Relaxed structures: In0.3125Al0.375Ga0.3125As0.8125P0.1875/InP on InP(110)

Each layer is strained to the substrate's lattice, and an alloy is one quasirandom cell.

Bulk In0.3125Al0.375Ga0.3125As0.8125P0.1875, strained in its (110) plane (6 Al, 13 As, 5 Ga, 5 In and 3 P atoms), relaxed in r2SCAN+rVV10:
32
Lattice="8.3226 0 0 0 11.77 0 0 0 8.0331" pbc="T T T"
In 4.126 0.018 0.939
P 6.233 4.537 0.893
Ga 4.168 5.897 0.926
As 6.334 10.337 0.899
As 2.074 4.436 0.971
Al 8.295 5.826 0.955
As 1.987 10.225 0.979
Al 0.032 11.749 0.963
As 4.075 7.359 2.915
As 0.094 1.382 3.001
As 4.07 1.589 3.01
Ga 2.039 2.964 2.987
In 6.289 2.993 2.951
As 0.089 7.216 3.002
Ga 2.037 8.774 2.987
In 6.287 8.791 3.003
As 1.985 4.344 5.044
As 2.005 10.197 5.046
In 4.135 0.027 5.095
As 6.339 4.451 5.124
Al 0.031 5.857 5.063
In 4.128 5.891 5.082
As 6.326 10.314 5.134
Al 0.031 11.749 5.071
P 4.169 1.69 7.041
Ga 2.094 2.92 7.05
As -0.001 7.338 7.036
Al 6.236 8.77 7.05
As 0.005 1.504 7.051
Al 6.233 2.983 7.088
P 4.163 7.454 7.118
Ga 2.086 8.736 7.055

A superlattice of the two layers (12 Al, 26 As, 10 Ga, 42 In and 38 P atoms), relaxed in r2SCAN:
128
Lattice="8.3226 0 0 0 11.77 0 0 0 32.7116" pbc="T T T"
As 6.345 10.422 0.947
In 4.117 0.035 0.951
Al 0.031 0.056 0.972
As 2.062 4.51 1.047
P 6.243 4.62 0.963
Ga 4.168 5.906 0.965
Al 8.296 5.895 0.965
As 1.964 10.301 1.052
As 4.074 7.433 2.909
As 0.09 1.446 3.016
As 4.069 1.654 2.995
Ga 2.03 3.019 3.027
In 6.293 3.05 2.985
As 0.085 7.28 3.016
Ga 2.027 8.833 3.027
In 6.291 8.853 3.026
Al 0.026 0.037 5.082
In 4.134 0.093 5.092
As 1.984 4.409 5.074
Al 0.026 5.916 5.077
In 4.127 5.96 5.082
As 2.003 10.263 5.074
As 6.334 4.514 5.153
As 6.321 10.376 5.158
As 8.32 7.402 7.048
As 0 1.565 7.056
P 4.167 1.744 7.054
Ga 2.093 2.979 7.074
Al 6.227 3.042 7.111
P 4.161 7.516 7.126
Ga 2.086 8.801 7.077
Al 6.232 8.832 7.075
P 6.231 4.595 8.948
Al 0.027 0.042 8.999
In 4.127 0.079 8.996
As 2.072 4.499 9.025
Al 8.292 5.885 8.996
Ga 4.168 5.957 8.966
As 1.983 10.289 9.033
As 6.334 10.393 8.966
As 0.091 1.456 11.024
Ga 2.039 3.032 11.044
In 6.288 3.067 11.017
As 0.084 7.265 11.048
As 4.074 7.419 10.952
Ga 2.032 8.826 11.032
As 4.072 1.657 11.069
In 6.286 8.849 11.079
Al 0.035 0.041 13.074
In 4.127 0.081 13.145
As 1.99 4.401 13.115
Al 0.031 5.92 13.12
In 4.126 5.958 13.12
As 1.999 10.268 13.072
As 6.332 4.511 13.21
As 6.329 10.393 13.203
As 0.005 1.567 15.016
As 0.002 7.472 15.032
P 4.16 1.673 15.142
Ga 2.103 2.95 15.11
Al 6.221 2.958 15.12
P 4.161 7.568 15.11
Ga 2.102 8.847 15.099
Al 6.22 8.859 15.127
P 2.094 4.344 17.025
P 6.233 4.334 17.043
P 2.095 10.229 17.024
In 0 5.813 17.083
In 4.164 5.867 17.058
P 6.231 10.221 17.055
In 0 11.696 17.08
In 4.164 11.748 17.081
In 2.087 2.886 19.135
In 2.089 8.769 19.133
P 0.004 1.405 19.162
P 4.162 1.404 19.188
In 6.24 2.881 19.152
P 0.004 7.29 19.164
P 4.162 7.283 19.178
In 6.239 8.763 19.156
P 2.08 4.347 21.23
P 6.248 4.35 21.239
P 2.081 10.23 21.231
P 6.248 10.234 21.239
In 0.005 5.827 21.251
In 4.162 5.818 21.26
In 0.005 11.713 21.253
In 4.162 11.702 21.26
P 0.003 1.407 23.342
P 4.164 1.413 23.33
In 2.082 2.883 23.32
In 6.247 2.884 23.325
P 0.003 7.29 23.337
P 4.164 7.291 23.34
In 2.082 8.764 23.322
In 6.246 8.764 23.322
P 2.082 4.349 25.407
P 6.246 4.351 25.413
In 0.004 5.826 25.424
In 4.163 5.825 25.429
P 2.084 10.235 25.408
P 6.244 10.239 25.399
In 0.004 11.709 25.429
In 4.163 11.708 25.404
P 0.004 1.394 27.529
P 4.162 1.402 27.483
In 2.081 2.876 27.488
In 6.246 2.87 27.489
P 0.004 7.305 27.504
P 4.162 7.299 27.514
In 2.083 8.779 27.501
In 6.244 8.772 27.48
P 2.075 4.362 29.556
P 6.25 4.352 29.559
In 4.166 5.82 29.596
In 8.32 5.826 29.58
P 2.083 10.231 29.604
P 6.243 10.223 29.571
In 4.168 11.711 29.57
In 8.318 11.712 29.637
P 4.169 1.488 31.593
In 6.255 8.737 31.643
P 0.001 1.418 31.746
In 2.07 2.92 31.652
In 6.258 2.959 31.692
P 8.319 7.227 31.718
P 4.162 7.25 31.721
In 2.067 8.72 31.666
